Relaxed crystal structures

SrAl2B2O7 (Cmcm), relaxed in r2SCAN:
{"group": "Cmcm", "cell": {"a": 11.595, "b": 8.325, "c": 5.572}, "sites": [["Sr", "4c", 0, 0.1867, 0.25], ["Al", "8g", 0.208, 0.917, 0.25], ["B", "8g", 0.1116, 0.5987, 0.25], ["O", "4c", 0, 0.6611, 0.25], ["O", "8e", 0.1364, 0, 0], ["O", "8g", 0.1367, 0.4384, 0.25], ["O", "8g", 0.1978, 0.7069, 0.25]]}

Li2SrNb2O7 (Cmc21), relaxed in r2SCAN:
{"group": "Cmc2_1", "cell": {"a": 17.947, "b": 5.612, "c": 5.604}, "sites": [["Sr", "4a", 0, 0.2447, 0.25], ["Nb", "8b", 0.116, 0.7461, 0.2496], ["Li", "8b", 0.2386, 0.0056, 0.0153], ["O", "4a", 0, 0.7958, 0.2724], ["O", "8b", 0.2189, 0.7176, 0.2689], ["O", "8b", 0.117, 0.0065, 0.0238], ["O", "8b", 0.0952, 0.5055, 1.0102]]}

SrZn2Si2O7 (Cmcm), relaxed in r2SCAN:
{"group": "Cmcm", "cell": {"a": 12.904, "b": 7.751, "c": 6.414}, "sites": [["Sr", "4c", 0, 0.7332, 0.25], ["Zn", "8e", 0.2173, 0, 0], ["Si", "8g", 0.1165, 0.3047, 0.25], ["O", "4c", 0, 0.4015, 0.25], ["O", "8g", 0.1969, 0.4679, 0.25], ["O", "16h", 0.1247, 0.1951, 0.0375]]}
